Relaxed crystal structures

Ag2CuMnO4 (C2/m), relaxed in r2SCAN+U:
{"group": "C2/m", "cell": {"a": 12.406, "b": 2.9, "c": 5.468, "beta": 100.4}, "sites": [["Ag", "4i", 0.2592, 0, 0.7403], ["Cu", "2a", 0, 0, 0], ["Mn", "2d", 0, 0.5, 0.5], ["O", "4i", 0.5699, 0, 0.2137], ["O", "4i", 0.089, 0, 0.6494]]}
